Relaxed point defects in Ti2CoSiAl2 (Cmcm)

Each is one defect in a periodic cell, named by the atoms that it adds and removes. Nearby atoms may have rearranged, and its site needn't be the most stable one. Unless it was free, the lattice is the bulk crystal's, which may come from another functional.

One Ti vacancy (Al16Co8Si8Ti15, net moment 17.3 μB), relaxed in r2SCAN:
47
Lattice="-5.0378 0 7.7584 -5.0378 0 -7.7584 5.0378 -8.6349 0" pbc="T T T"
Al -1.279 -7.917 -5.831
Si -2.617 -5.761 -5.809
Al -3.796 -3.579 -5.796
Si -5.038 -1.432 -5.795
Ti 0 -5.762 -4.416
Ti -2.52 -1.448 -4.358
Co 0 -8.616 -3.88
Co -2.521 -4.32 -3.882
Ti -2.519 -7.177 -3.39
Ti -5.038 -2.888 -3.363
Al -1.253 -5.05 -1.954
Al 1.253 -5.05 -1.954
Si 0 -7.191 -1.929
Al -3.786 -5.046 -1.899
Si -2.52 -2.883 -1.946
Al -6.309 -0.713 -1.935
Al -3.767 -0.713 -1.935
Al -1.266 -0.728 -1.949
Ti -2.563 -7.165 -0.465
Ti 2.563 -7.165 -0.465
Ti -5.038 -2.873 -0.474
Ti 0 -2.879 -0.491
Co -2.441 -4.29 0
Co 2.441 -4.29 0
Co 0 -0.059 -0.003
Co -5.038 -0.003 -0.004
Ti 0 -5.754 0.492
Ti -7.57 -1.445 0.489
Ti -2.506 -1.445 0.489
Al -3.759 -7.917 1.927
Al -1.265 -7.934 1.94
Al 1.265 -7.934 1.94
Si -2.421 -5.761 1.95
Al -6.306 -3.602 1.91
Al -3.77 -3.602 1.91
Si -5.038 -1.453 1.946
Al -1.242 -3.579 1.963
Ti 0 -5.771 3.406
Ti -2.518 -1.448 3.4
Co -2.517 -4.32 3.877
Co -5.038 -0.009 3.877
Ti -5.038 -2.902 4.333
Ti -2.519 -7.177 4.368
Si 0 -7.213 5.791
Si -2.517 -2.883 5.813
Al -3.772 -0.728 5.81
Al -1.252 -5.046 5.859

One Co vacancy (Al16Co7Si8Ti16, net moment 18.9 μB), relaxed in r2SCAN:
47
Lattice="-5.0378 0 7.7584 -5.0378 0 -7.7584 5.0378 -8.6349 0" pbc="T T T"
Al -1.262 -7.946 -5.903
Si -2.501 -5.774 -5.805
Al -3.785 -3.62 -5.811
Si -5.038 -1.492 -5.783
Ti 0 -5.806 -4.402
Ti -2.516 -1.442 -4.364
Co 0 -8.629 -3.905
Co -2.524 -4.317 -3.879
Ti -2.516 -7.193 -3.395
Ti -5.038 -2.869 -3.404
Si 0 -7.191 -1.955
Al -1.247 -5.028 -1.958
Al 1.247 -5.028 -1.958
Si -2.501 -2.861 -1.953
Al -3.785 -5.015 -1.947
Al -6.31 -0.714 -1.948
Al -3.766 -0.714 -1.948
Al -1.262 -0.689 -1.855
Ti -2.463 -7.151 -0.502
Ti 2.463 -7.151 -0.502
Ti -5.038 -2.872 -0.478
Ti 0 -2.906 -0.478
Co -2.519 -4.317 0
Co 2.519 -4.317 0
Co -5.038 0 0
Ti 0 -5.763 0.478
Ti -5.038 -5.729 0.478
Ti -7.501 -1.484 0.502
Ti -2.575 -1.484 0.502
Al -3.776 -7.946 1.855
Al -1.272 -7.921 1.948
Al 1.272 -7.921 1.948
Al -1.253 -3.62 1.947
Si -2.537 -5.774 1.953
Al -6.285 -3.607 1.958
Al -3.791 -3.607 1.958
Si -5.038 -1.444 1.955
Ti 0 -5.766 3.404
Ti -2.522 -1.442 3.395
Co -2.514 -4.317 3.879
Co -5.038 -0.006 3.905
Ti -2.522 -7.193 4.364
Ti -5.038 -2.829 4.402
Si 0 -7.142 5.783
Al -1.253 -5.015 5.811
Si -2.537 -2.861 5.805
Al -3.776 -0.689 5.903

One Al vacancy (Al15Co8Si8Ti16, net moment 21.6 μB), relaxed in r2SCAN:
47
Lattice="-5.0378 0 7.7584 -5.0378 0 -7.7584 5.0378 -8.6349 0" pbc="T T T"
Al -1.164 -7.884 -5.819
Si -2.52 -5.769 -5.819
Al -3.793 -3.617 -5.819
Si -4.905 -1.376 -5.819
Ti 0.002 -5.737 -4.365
Ti -2.512 -1.49 -4.354
Co -2.511 -4.314 -3.878
Co -4.992 -0.004 -3.899
Ti -2.508 -7.184 -3.406
Ti -5.034 -2.861 -3.403
Al -3.788 -5.026 -1.951
Si -0.001 -7.185 -1.944
Al -1.251 -5.03 -1.935
Al 1.249 -5.026 -1.928
Si -2.516 -2.87 -1.934
Al -6.298 -0.716 -1.944
Al -3.763 -0.713 -1.928
Al -1.26 -0.716 -1.935
Ti -2.529 -7.183 -0.498
Ti 2.53 -7.184 -0.473
Ti -5.03 -2.864 -0.487
Ti 0.004 -2.861 -0.476
Co -0.022 -8.624 0.003
Co -7.548 -4.314 -0.001
Co -2.522 -4.308 -0.006
Co -10.03 -0.004 0.02
Ti -0.024 -5.778 0.491
Ti -5.036 -5.737 0.486
Ti -7.55 -1.49 0.475
Ti -2.504 -1.435 0.499
Al -1.444 -7.967 1.94
Al 1.251 -7.911 1.94
Si -2.649 -5.821 1.94
Al -6.286 -3.602 1.94
Al -3.782 -3.584 1.94
Al -1.25 -3.61 1.94
Si -5.063 -1.429 1.94
Ti -0.024 -5.778 3.388
Ti -2.504 -1.435 3.38
Co -0.022 -8.624 3.876
Co -2.522 -4.308 3.885
Ti -2.529 -7.183 4.377
Ti -5.03 -2.864 4.366
Si -0.001 -7.185 5.824
Al -1.251 -5.03 5.814
Si -2.516 -2.87 5.813
Al -3.763 -0.713 5.808

One Si vacancy (Al16Co8Si7Ti16, net moment 22.2 μB), relaxed in r2SCAN:
47
Lattice="-5.0378 0 7.7584 -5.0378 0 -7.7584 5.0378 -8.6349 0" pbc="T T T"
Al -1.261 -7.888 -5.819
Si -2.509 -5.755 -5.819
Al -3.79 -3.617 -5.819
Si -5.038 -1.438 -5.819
Ti 0 -5.734 -4.361
Ti -2.607 -1.44 -4.35
Co 0 -8.628 -3.875
Co -2.503 -4.299 -3.881
Ti -2.526 -7.19 -3.399
Ti -5.038 -2.866 -3.388
Si 0 -7.176 -1.969
Al -1.268 -0.711 -1.955
Al -3.787 -5.029 -1.948
Al -1.251 -5.029 -1.931
Al 1.251 -5.029 -1.931
Si -2.519 -2.871 -1.94
Al -6.306 -0.711 -1.924
Al -3.77 -0.711 -1.924
Ti -2.511 -7.19 -0.48
Ti 2.511 -7.19 -0.48
Ti -5.038 -2.871 -0.519
Ti 0 -2.866 -0.491
Co -5.038 -8.628 -0.004
Co 0 -8.615 -0.012
Co -7.541 -4.299 0.001
Co -2.535 -4.299 0.001
Ti 0 -5.787 0.497
Ti -5.038 -5.734 0.482
Ti -7.645 -1.44 0.471
Ti -2.43 -1.44 0.471
Al -1.261 -8.032 1.94
Al 1.261 -8.032 1.94
Al -3.777 -7.888 1.94
Si -2.529 -5.755 1.94
Al -1.247 -3.617 1.94
Al -6.275 -3.483 1.94
Al -3.801 -3.483 1.94
Ti 0 -5.787 3.382
Ti -2.43 -1.44 3.408
Co 0 -8.615 3.892
Co -2.535 -4.299 3.878
Ti -2.511 -7.19 4.359
Ti -5.038 -2.871 4.399
Si 0 -7.176 5.848
Al -1.251 -5.029 5.811
Si -2.519 -2.871 5.819
Al -3.77 -0.711 5.803
